Relaxed structures from a DFT study of the reaction C (second layer) + Si (top layer) → C (top layer) + Si (second layer) (direct exchange between the top two layers; the two bonded atoms swap places directly, with no adatom or vacancy to help) on Cl-covered Si(001)-2×1, strained by −3.0% in its plane

They can include metastable forms and reference structures, such as a clean host or a free molecule. Learned potentials proposed many of the starting structures, and made any amorphous part.

A slab (CCl16H32Si111), relaxed in r2SCAN+rVV10 with the first 64 atoms held:
160
Lattice="14.9135 0 0 0 14.9135 0 0 0 25" pbc="T T F"
H 1.864 0.753 6
H 5.593 0.753 6
H 9.321 0.753 6
H 13.049 0.753 6
H 1.864 2.975 6
H 5.593 2.975 6
H 9.321 2.975 6
H 13.049 2.975 6
H 1.864 4.482 6
H 5.593 4.482 6
H 9.321 4.482 6
H 13.049 4.482 6
H 1.864 6.704 6
H 5.593 6.704 6
H 9.321 6.704 6
H 13.049 6.704 6
H 1.864 8.21 6
H 5.593 8.21 6
H 9.321 8.21 6
H 13.049 8.21 6
H 1.864 10.432 6
H 5.593 10.432 6
H 9.321 10.432 6
H 13.049 10.432 6
H 1.864 11.938 6
H 5.593 11.938 6
H 9.321 11.938 6
H 13.049 11.938 6
H 1.864 14.16 6
H 5.593 14.16 6
H 9.321 14.16 6
H 13.049 14.16 6
Si 1.864 1.864 6.993
Si 5.593 1.864 6.993
Si 9.321 1.864 6.993
Si 13.049 1.864 6.993
Si 1.864 5.593 6.993
Si 5.593 5.593 6.993
Si 9.321 5.593 6.993
Si 13.049 5.593 6.993
Si 1.864 9.321 6.993
Si 5.593 9.321 6.993
Si 9.321 9.321 6.993
Si 13.049 9.321 6.993
Si 1.864 13.049 6.993
Si 5.593 13.049 6.993
Si 9.321 13.049 6.993
Si 13.049 13.049 6.993
Si 0 1.864 8.38
Si 3.728 1.864 8.38
Si 7.457 1.864 8.38
Si 11.185 1.864 8.38
Si 0 5.593 8.38
Si 3.728 5.593 8.38
Si 7.457 5.593 8.38
Si 11.185 5.593 8.38
Si 0 9.321 8.38
Si 3.728 9.321 8.38
Si 7.457 9.321 8.38
Si 11.185 9.321 8.38
Si 0 13.049 8.38
Si 3.728 13.049 8.38
Si 7.457 13.049 8.38
Si 11.185 13.049 8.38
Si 11.234 7.457 9.748
Si 3.758 0 9.771
Si 7.429 0 9.77
Si 11.204 0 9.775
Si 14.881 0 9.77
Si 3.766 3.734 9.779
Si 7.412 3.727 9.762
Si 11.221 3.725 9.762
Si 14.881 3.733 9.777
Si 3.748 7.457 9.76
Si 7.425 7.457 9.76
Si 14.893 7.457 9.769
Si 3.766 11.179 9.779
Si 7.412 11.187 9.762
Si 11.221 11.188 9.762
Si 14.881 11.181 9.777
Si 9.341 7.456 11.042
Si 1.862 0 11.091
Si 9.312 0 11.108
Si 1.867 3.732 11.095
Si 9.314 3.693 11.053
Si 1.868 7.457 11.098
Si 1.867 11.181 11.095
Si 9.314 11.22 11.053
Si 5.597 0 11.228
Si 13.043 0 11.225
Si 13.039 3.74 11.238
Si 5.58 7.457 11.203
Si 13.055 7.457 11.215
Si 13.039 11.173 11.238
Si 5.603 3.754 11.252
Si 5.603 11.16 11.252
Si 9.337 5.57 12.361
Si 9.337 9.343 12.361
Si 1.862 1.865 12.451
Si 9.311 1.87 12.462
Si 1.875 5.594 12.461
Si 1.875 9.319 12.461
Si 1.862 13.049 12.451
Si 9.311 13.043 12.462
Si 5.598 1.872 12.645
Si 13.041 1.867 12.646
Si 5.598 13.042 12.644
Si 13.041 13.047 12.646
Si 5.623 5.641 12.674
Si 13.027 5.618 12.658
Si 5.623 9.272 12.674
Si 13.027 9.296 12.658
Si 0.068 1.865 13.941
Si 3.657 1.865 13.938
Si 0.066 5.593 13.936
Si 11.053 5.617 13.924
Si 7.625 5.801 13.902
Si 7.625 9.113 13.902
Si 0.066 9.32 13.937
Si 11.053 9.298 13.924
Si 0.068 13.047 13.942
Si 3.657 13.049 13.938
Si 7.523 1.93 13.961
Si 11.105 1.873 13.951
Si 3.667 5.61 13.963
Si 3.668 9.304 13.963
Si 7.523 12.984 13.961
Si 11.105 13.041 13.951
C 8.12 7.457 14.77
Si 10.103 7.457 15.031
Si 0.665 0 15.194
Si 3.062 0 15.193
Si 8.106 0 15.193
Si 10.506 0 15.195
Si 0.669 3.731 15.193
Si 3.067 3.73 15.193
Si 10.508 3.753 15.19
Si 8.116 3.869 15.189
Si 0.634 7.457 15.198
Si 3.033 7.457 15.234
Si 8.115 11.045 15.189
Si 0.67 11.182 15.193
Si 3.068 11.184 15.193
Si 10.508 11.161 15.19
Cl 7.202 7.456 16.347
Cl 10.48 7.458 17.045
Cl 3.771 0.001 17.121
Cl 7.412 -0.001 17.128
Cl 11.208 0 17.127
Cl 14.865 -0.001 17.121
Cl 3.77 3.717 17.124
Cl 14.887 3.73 17.126
Cl 7.414 3.822 17.12
Cl 11.254 3.781 17.105
Cl 14.718 7.456 17.081
Cl 7.415 11.089 17.12
Cl 11.253 11.134 17.105
Cl 3.771 11.199 17.124
Cl 14.889 11.183 17.127
Cl 3.694 7.457 17.181

A slab (CCl16H32Si111), relaxed in r2SCAN+rVV10 with the first 64 atoms held:
160
Lattice="14.9135 0 0 0 14.9135 0 0 0 25" pbc="T T F"
H 1.864 0.753 6
H 5.593 0.753 6
H 9.321 0.753 6
H 13.049 0.753 6
H 1.864 2.975 6
H 5.593 2.975 6
H 9.321 2.975 6
H 13.049 2.975 6
H 1.864 4.482 6
H 5.593 4.482 6
H 9.321 4.482 6
H 13.049 4.482 6
H 1.864 6.704 6
H 5.593 6.704 6
H 9.321 6.704 6
H 13.049 6.704 6
H 1.864 8.21 6
H 5.593 8.21 6
H 9.321 8.21 6
H 13.049 8.21 6
H 1.864 10.432 6
H 5.593 10.432 6
H 9.321 10.432 6
H 13.049 10.432 6
H 1.864 11.938 6
H 5.593 11.938 6
H 9.321 11.938 6
H 13.049 11.938 6
H 1.864 14.16 6
H 5.593 14.16 6
H 9.321 14.16 6
H 13.049 14.16 6
Si 1.864 1.864 6.993
Si 5.593 1.864 6.993
Si 9.321 1.864 6.993
Si 13.049 1.864 6.993
Si 1.864 5.593 6.993
Si 5.593 5.593 6.993
Si 9.321 5.593 6.993
Si 13.049 5.593 6.993
Si 1.864 9.321 6.993
Si 5.593 9.321 6.993
Si 9.321 9.321 6.993
Si 13.049 9.321 6.993
Si 1.864 13.049 6.993
Si 5.593 13.049 6.993
Si 9.321 13.049 6.993
Si 13.049 13.049 6.993
Si 0 1.864 8.38
Si 3.728 1.864 8.38
Si 7.457 1.864 8.38
Si 11.185 1.864 8.38
Si 0 5.593 8.38
Si 3.728 5.593 8.38
Si 7.457 5.593 8.38
Si 11.185 5.593 8.38
Si 0 9.321 8.38
Si 3.728 9.321 8.38
Si 7.457 9.321 8.38
Si 11.185 9.321 8.38
Si 0 13.049 8.38
Si 3.728 13.049 8.38
Si 7.457 13.049 8.38
Si 11.185 13.049 8.38
Si 11.234 3.728 9.748
Si 3.766 0.006 9.779
Si 14.881 0.004 9.777
Si 3.748 3.728 9.76
Si 7.425 3.729 9.76
Si 14.893 3.729 9.769
Si 3.766 7.451 9.779
Si 7.412 7.459 9.762
Si 11.221 7.46 9.762
Si 14.881 7.453 9.777
Si 3.758 11.185 9.771
Si 7.429 11.185 9.77
Si 11.204 11.185 9.775
Si 14.881 11.185 9.77
Si 7.412 14.912 9.762
Si 11.221 14.911 9.762
Si 9.341 3.729 11.042
Si 1.867 0.004 11.095
Si 1.868 3.728 11.098
Si 1.867 7.453 11.095
Si 9.314 7.492 11.053
Si 1.862 11.185 11.091
Si 9.312 11.185 11.108
Si 9.314 14.879 11.053
Si 13.039 0.012 11.238
Si 5.58 3.728 11.203
Si 13.055 3.728 11.215
Si 13.039 7.445 11.238
Si 5.597 11.185 11.228
Si 13.043 11.185 11.225
Si 5.603 0.025 11.252
Si 5.603 7.431 11.252
Si 9.337 1.842 12.361
Si 9.337 5.615 12.361
Si 1.874 1.866 12.461
Si 1.875 5.591 12.461
Si 1.862 9.321 12.451
Si 9.311 9.315 12.462
Si 1.862 13.05 12.451
Si 9.311 13.055 12.462
Si 5.598 9.313 12.644
Si 13.042 9.318 12.646
Si 5.598 13.057 12.644
Si 13.041 13.052 12.646
Si 5.623 1.913 12.674
Si 13.027 1.889 12.658
Si 5.623 5.544 12.674
Si 13.027 5.568 12.658
Si 0.066 1.865 13.937
Si 11.053 1.888 13.924
Si 7.625 2.071 13.902
Si 7.625 5.384 13.902
Si 0.066 5.591 13.936
Si 11.053 5.569 13.924
Si 0.069 9.319 13.941
Si 3.658 9.321 13.938
Si 3.658 13.05 13.938
Si 0.068 13.051 13.942
Si 3.668 1.881 13.963
Si 3.667 5.576 13.963
Si 7.523 9.255 13.961
Si 11.106 9.312 13.951
Si 7.523 13.114 13.961
Si 11.105 13.059 13.951
C 8.12 3.728 14.77
Si 10.103 3.728 15.031
Si 0.67 0.003 15.193
Si 3.068 0.002 15.193
Si 10.508 0.024 15.19
Si 8.116 0.14 15.189
Si 0.635 3.728 15.198
Si 3.033 3.729 15.234
Si 8.116 7.316 15.189
Si 10.508 7.433 15.19
Si 0.669 7.454 15.193
Si 3.067 7.455 15.193
Si 0.665 11.185 15.194
Si 3.062 11.185 15.193
Si 8.106 11.185 15.193
Si 10.506 11.186 15.195
Cl 7.202 3.728 16.347
Cl 10.48 3.728 17.044
Cl 14.889 0.001 17.127
Cl 7.415 0.095 17.121
Cl 11.253 0.052 17.105
Cl 14.717 3.728 17.08
Cl 7.413 7.361 17.12
Cl 11.254 7.406 17.105
Cl 3.77 7.47 17.124
Cl 14.887 7.454 17.126
Cl 3.771 11.186 17.121
Cl 7.412 11.185 17.128
Cl 11.208 11.187 17.127
Cl 14.865 11.184 17.121
Cl 3.772 14.901 17.124
Cl 3.694 3.729 17.181

A slab (CCl16H32Si111), relaxed in r2SCAN+rVV10 with the first 64 atoms held:
160
Lattice="14.9135 0 0 0 14.9135 0 0 0 25" pbc="T T F"
H 1.864 0.753 6
H 5.593 0.753 6
H 9.321 0.753 6
H 13.049 0.753 6
H 1.864 2.975 6
H 5.593 2.975 6
H 9.321 2.975 6
H 13.049 2.975 6
H 1.864 4.482 6
H 5.593 4.482 6
H 9.321 4.482 6
H 13.049 4.482 6
H 1.864 6.704 6
H 5.593 6.704 6
H 9.321 6.704 6
H 13.049 6.704 6
H 1.864 8.21 6
H 5.593 8.21 6
H 9.321 8.21 6
H 13.049 8.21 6
H 1.864 10.432 6
H 5.593 10.432 6
H 9.321 10.432 6
H 13.049 10.432 6
H 1.864 11.938 6
H 5.593 11.938 6
H 9.321 11.938 6
H 13.049 11.938 6
H 1.864 14.16 6
H 5.593 14.16 6
H 9.321 14.16 6
H 13.049 14.16 6
Si 1.864 1.864 6.993
Si 5.593 1.864 6.993
Si 9.321 1.864 6.993
Si 13.049 1.864 6.993
Si 1.864 5.593 6.993
Si 5.593 5.593 6.993
Si 9.321 5.593 6.993
Si 13.049 5.593 6.993
Si 1.864 9.321 6.993
Si 5.593 9.321 6.993
Si 9.321 9.321 6.993
Si 13.049 9.321 6.993
Si 1.864 13.049 6.993
Si 5.593 13.049 6.993
Si 9.321 13.049 6.993
Si 13.049 13.049 6.993
Si 0 1.864 8.38
Si 3.728 1.864 8.38
Si 7.457 1.864 8.38
Si 11.185 1.864 8.38
Si 0 5.593 8.38
Si 3.728 5.593 8.38
Si 7.457 5.593 8.38
Si 11.185 5.593 8.38
Si 0 9.321 8.38
Si 3.728 9.321 8.38
Si 7.457 9.321 8.38
Si 11.185 9.321 8.38
Si 0 13.049 8.38
Si 3.728 13.049 8.38
Si 7.457 13.049 8.38
Si 11.185 13.049 8.38
Si 14.872 0.002 9.773
Si 3.787 3.743 9.782
Si 7.426 3.724 9.759
Si 11.207 3.74 9.775
Si 14.909 3.731 9.772
Si 3.787 7.443 9.782
Si 11.207 7.445 9.775
Si 7.426 7.461 9.759
Si 14.909 7.454 9.772
Si 3.739 11.189 9.759
Si 7.415 11.188 9.76
Si 11.214 11.189 9.763
Si 14.873 11.183 9.774
Si 3.739 14.909 9.759
Si 7.415 14.911 9.76
Si 11.214 14.909 9.763
Si 1.855 0.002 11.091
Si 1.895 3.738 11.1
Si 9.3 3.752 11.095
Si 1.895 7.448 11.1
Si 9.3 7.432 11.095
Si 1.854 11.184 11.092
Si 9.314 11.207 11.065
Si 9.314 14.891 11.065
Si 13.034 0.006 11.234
Si 13.058 3.722 11.203
Si 13.058 7.463 11.203
Si 5.572 11.198 11.201
Si 13.034 11.179 11.234
Si 5.572 14.901 11.201
Si 5.631 3.772 11.257
Si 5.63 7.413 11.257
Si 9.315 1.847 12.39
Si 9.315 9.337 12.389
Si 1.846 13.05 12.449
Si 1.865 1.866 12.452
Si 1.999 5.593 12.478
Si 9.166 5.592 12.515
Si 1.864 9.319 12.453
Si 9.298 13.049 12.456
Si 5.556 1.856 12.592
Si 13.072 5.593 12.597
Si 5.556 9.329 12.591
Si 5.581 13.049 12.637
Si 13.027 13.049 12.649
Si 13.025 1.881 12.651
Si 13.025 9.304 12.651
Si 5.903 5.593 12.77
C 7.624 5.592 13.735
Si 7.502 1.933 13.832
Si 7.502 9.251 13.831
Si 0.064 1.869 13.93
Si 3.655 1.869 13.95
Si 11.061 1.89 13.93
Si 0.12 5.592 13.89
Si 11.106 5.593 13.876
Si 0.063 9.315 13.931
Si 3.655 9.317 13.95
Si 11.061 9.295 13.93
Si 0.055 13.049 13.943
Si 3.642 13.049 13.932
Si 3.833 5.592 14.005
Si 7.507 13.05 13.958
Si 11.086 13.05 13.95
Si 7.995 4.01 14.798
Si 7.994 7.175 14.797
Si 10.376 3.79 15.111
Si 10.376 7.396 15.111
Si 0.655 0.005 15.19
Si 10.486 0.021 15.186
Si 8.089 0.08 15.174
Si 0.669 3.74 15.168
Si 3.073 3.738 15.217
Si 0.67 7.444 15.168
Si 3.073 7.447 15.216
Si 8.088 11.105 15.173
Si 0.654 11.18 15.19
Si 3.052 11.187 15.191
Si 10.485 11.165 15.185
Si 3.052 14.912 15.192
Cl 7.049 3.959 16.625
Cl 7.048 7.225 16.624
Cl 11.198 0.021 17.113
Cl 14.858 0.011 17.118
Cl 7.377 0.105 17.101
Cl 10.865 3.745 17.106
Cl 14.785 3.748 17.064
Cl 10.866 7.442 17.106
Cl 14.787 7.435 17.064
Cl 7.376 11.078 17.1
Cl 3.754 11.202 17.122
Cl 11.195 11.163 17.113
Cl 14.858 11.174 17.118
Cl 3.757 14.9 17.122
Cl 3.632 3.679 17.195
Cl 3.635 7.507 17.193
